Relaxed structures: P6/mmm YSi2(10-11) on Pm-3n Nb3Sn(100)

5 cells of YSi2(10-11) on 4 of Nb3Sn(100), with [10-1-2] along [010]; the film is strained by +4.1% and −0.4% in the plane and −1.4% along its normal. The learned potential PET-MAD placed the film on the substrate, for up to three pairs of terminations. DFT then relaxed up to 6 Å on each side of the interface, with the rest of the substrate held and the rest of the film rigid, and the same atoms of each slab alone.

The strained slab of P6/mmm YSi2(10-11) alone (50 Si and 25 Y atoms), relaxed in r2SCAN+rVV10:
75
Lattice="-10.5823 0 0 -5.2912 -10.5823 0 0 0 25.6" pbc="T T F"
Si -11.197 -8.769 7.164
Si -5.906 -6.651 7.164
Si -11.197 -4.536 7.164
Si -5.906 -2.419 7.164
Si -0.615 -0.302 7.164
Y -8.097 -8.762 7.76
Si -5.008 -8.76 7.835
Y -13.389 -6.645 7.76
Si -10.299 -6.644 7.835
Y -8.097 -4.529 7.76
Si -5.008 -4.527 7.836
Si -10.299 -2.411 7.835
Y -2.806 -2.413 7.76
Y -8.097 -0.296 7.76
Si -5.008 -0.294 7.835
Si -14.228 -8.775 9.821
Si -8.937 -6.658 9.82
Si -3.645 -4.542 9.821
Si -8.936 -2.425 9.821
Si -3.645 -0.309 9.821
Y -11.191 -8.768 10.245
Y -5.9 -6.651 10.245
Y -11.191 -4.535 10.245
Y -5.9 -2.418 10.245
Y -0.609 -0.302 10.245
Si -8.171 -8.772 10.601
Si -13.462 -6.656 10.601
Si -8.171 -4.539 10.602
Si -2.88 -2.423 10.601
Si -8.171 -0.306 10.602
Si -6.672 -8.787 12.381
Si -11.964 -6.67 12.381
Si -6.672 -4.554 12.381
Si -1.381 -2.438 12.381
Si -6.672 -0.321 12.381
Y -14.236 -8.787 12.803
Y -8.945 -6.67 12.803
Y -3.654 -4.554 12.803
Y -8.945 -2.437 12.803
Y -3.654 -0.321 12.803
Si -11.211 -8.786 13.222
Si -5.92 -6.669 13.222
Si -11.211 -4.553 13.222
Si -5.92 -2.437 13.222
Si -0.629 -0.32 13.222
Si -9.631 -8.791 14.968
Si -4.34 -6.675 14.968
Si -9.631 -4.559 14.968
Si -4.34 -2.442 14.968
Si -9.631 -0.326 14.968
Y -6.642 -8.788 15.373
Y -11.933 -6.671 15.373
Y -6.642 -4.555 15.373
Y -1.351 -2.438 15.373
Y -6.642 -0.322 15.373
Si -14.171 -8.791 15.783
Si -8.88 -6.675 15.783
Si -3.588 -4.559 15.783
Si -8.88 -2.442 15.783
Si -3.588 -0.326 15.783
Si -12.757 -8.793 17.702
Si -7.466 -6.676 17.702
Si -12.757 -4.56 17.702
Si -7.466 -2.443 17.702
Si -2.175 -0.327 17.702
Y -9.721 -8.787 17.857
Y -4.43 -6.67 17.857
Y -9.721 -4.554 17.857
Y -4.43 -2.437 17.857
Y -9.721 -0.321 17.857
Si -6.646 -8.791 18.509
Si -11.937 -6.675 18.509
Si -6.646 -4.558 18.509
Si -1.355 -2.442 18.509
Si -6.646 -0.325 18.509

The interface (60 Nb, 50 Si, 20 Sn and 25 Y atoms), relaxed in r2SCAN+rVV10:
155
Lattice="-10.5823 0 0 -5.2912 -10.5823 0 0 0 38.4" pbc="T T F"
Nb -10.602 -7.946 6.703
Nb -5.311 -7.946 6.703
Nb -10.602 -2.655 6.703
Nb -5.311 -2.655 6.703
Sn -10.584 -5.3 7.689
Sn -5.293 -5.3 7.689
Sn -10.584 -0.009 7.689
Sn -5.293 -0.009 7.689
Nb -13.231 -9.19 7.973
Nb -7.94 -9.19 7.973
Nb -13.229 -6.697 7.961
Nb -7.938 -6.697 7.961
Nb -7.94 -3.899 7.973
Nb -2.649 -3.899 7.973
Nb -7.938 -1.405 7.961
Nb -2.647 -1.405 7.961
Nb -10.581 -7.943 9.14
Nb -5.29 -7.943 9.14
Nb -10.581 -2.652 9.14
Nb -5.29 -2.652 9.14
Nb -11.905 -5.293 10.464
Nb -9.259 -5.294 10.465
Nb -6.614 -5.293 10.464
Nb -3.968 -5.294 10.465
Nb -9.259 -0.003 10.465
Nb -6.613 -0.002 10.464
Nb -3.968 -0.003 10.465
Nb -1.322 -0.002 10.464
Sn -13.226 -7.938 10.581
Sn -7.935 -7.938 10.581
Sn -7.935 -2.647 10.581
Sn -2.643 -2.647 10.581
Nb -10.582 -7.937 11.833
Nb -5.291 -7.937 11.833
Nb -10.582 -2.646 11.833
Nb -5.291 -2.646 11.833
Nb -13.228 -9.259 13.156
Nb -7.937 -9.259 13.156
Nb -13.228 -6.614 13.156
Nb -7.937 -6.614 13.156
Sn -10.582 -5.291 13.156
Sn -5.291 -5.291 13.156
Nb -7.937 -3.968 13.156
Nb -2.646 -3.968 13.156
Nb -7.937 -1.323 13.156
Nb -2.646 -1.323 13.156
Sn -5.291 0 13.156
Sn 0 0 13.156
Nb -10.57 -7.93 14.536
Nb -5.29 -7.927 14.483
Nb -10.58 -2.656 14.483
Nb -5.281 -2.651 14.537
Nb -11.898 -10.576 15.769
Nb -6.609 -10.581 15.756
Sn -13.213 -7.961 15.762
Sn -7.939 -7.889 15.804
Nb -11.925 -5.32 15.763
Nb -9.283 -5.276 15.803
Nb -6.634 -5.258 15.767
Nb -3.99 -5.306 15.804
Sn -2.644 -2.694 15.801
Sn -7.924 -2.618 15.761
Nb -9.268 0.001 15.782
Nb -3.914 -0.002 15.77
Nb -5.287 -8.017 17.181
Nb -10.574 -2.578 17.183
Nb -10.578 -7.871 17.333
Nb -5.284 -2.715 17.321
Sn -5.234 0 18.225
Nb -7.793 -9.266 18.316
Nb -13.254 -6.665 18.322
Sn -5.37 -5.436 18.323
Sn -10.654 -5.153 18.324
Nb -7.938 -3.901 18.329
Nb -2.529 -1.319 18.304
Nb -13.148 -9.232 18.428
Nb -7.891 -1.337 18.419
Sn -10.529 -0.003 18.397
Nb -7.999 -6.614 18.631
Nb -2.687 -3.966 18.627
Si -9.399 -8.458 20.129
Si -4.151 -2.139 20.096
Si -14.147 -10.581 20.595
Si -3.625 -5.977 20.573
Si -8.927 -4.616 20.562
Si -2.919 -0.025 20.697
Y -5.721 -8.28 20.751
Y -11.002 -2.317 20.75
Si -13.419 -8.26 20.879
Si -8.125 -2.337 20.859
Y -11.205 -6.397 21.047
Y -5.921 -4.223 21.058
Y -5.984 -0.006 21.12
Si -8.145 -6.678 21.303
Si -2.868 -3.893 21.295
Si -1.585 -0.011 22.715
Si -12.147 -8.496 23.009
Si -6.868 -2.107 22.995
Si -6.678 -6.402 23.125
Si -11.976 -4.205 23.11
Y -14.318 -10.577 23.469
Y -9.042 -8.527 23.48
Y -3.697 -6.351 23.469
Y -8.994 -4.264 23.467
Y -3.763 -2.06 23.471
Si -11.274 -2.01 23.745
Si -5.985 -8.598 23.754
Si -11.323 -6.409 23.878
Si -6.034 -4.18 23.884
Si -6.051 -0.011 23.912
Si -4.519 -8.473 25.611
Si -9.81 -6.357 25.611
Si -4.519 -4.24 25.611
Si -9.81 -2.124 25.611
Si -4.519 -0.008 25.611
Y -12.083 -8.473 26.033
Y -6.792 -6.357 26.033
Y -12.083 -4.24 26.033
Y -6.792 -2.124 26.033
Y -1.5 -0.007 26.033
Si -9.058 -8.473 26.452
Si -3.766 -6.356 26.452
Si -9.058 -4.24 26.452
Si -3.766 -2.123 26.452
Si -9.058 -0.007 26.452
Si -7.477 -8.478 28.197
Si -12.769 -6.361 28.197
Si -7.477 -4.245 28.197
Si -2.186 -2.129 28.197
Si -7.477 -0.012 28.197
Y -4.489 -8.474 28.602
Y -9.78 -6.358 28.602
Y -4.489 -4.241 28.602
Y -9.78 -2.125 28.602
Y -4.489 -0.008 28.602
Si -12.017 -8.478 29.013
Si -6.726 -6.361 29.013
Si -12.017 -4.245 29.013
Si -6.726 -2.129 29.013
Si -1.435 -0.012 29.013
Si -10.603 -8.479 30.931
Si -5.312 -6.363 30.931
Si -10.603 -4.246 30.931
Si -5.312 -2.13 30.931
Si -0.021 -0.013 30.931
Y -7.567 -8.473 31.087
Y -12.859 -6.357 31.087
Y -7.567 -4.24 31.087
Y -2.276 -2.124 31.087
Y -7.567 -0.007 31.087
Si -4.492 -8.478 31.738
Si -9.783 -6.361 31.738
Si -4.492 -4.245 31.738
Si -9.783 -2.128 31.738
Si -4.492 -0.012 31.738
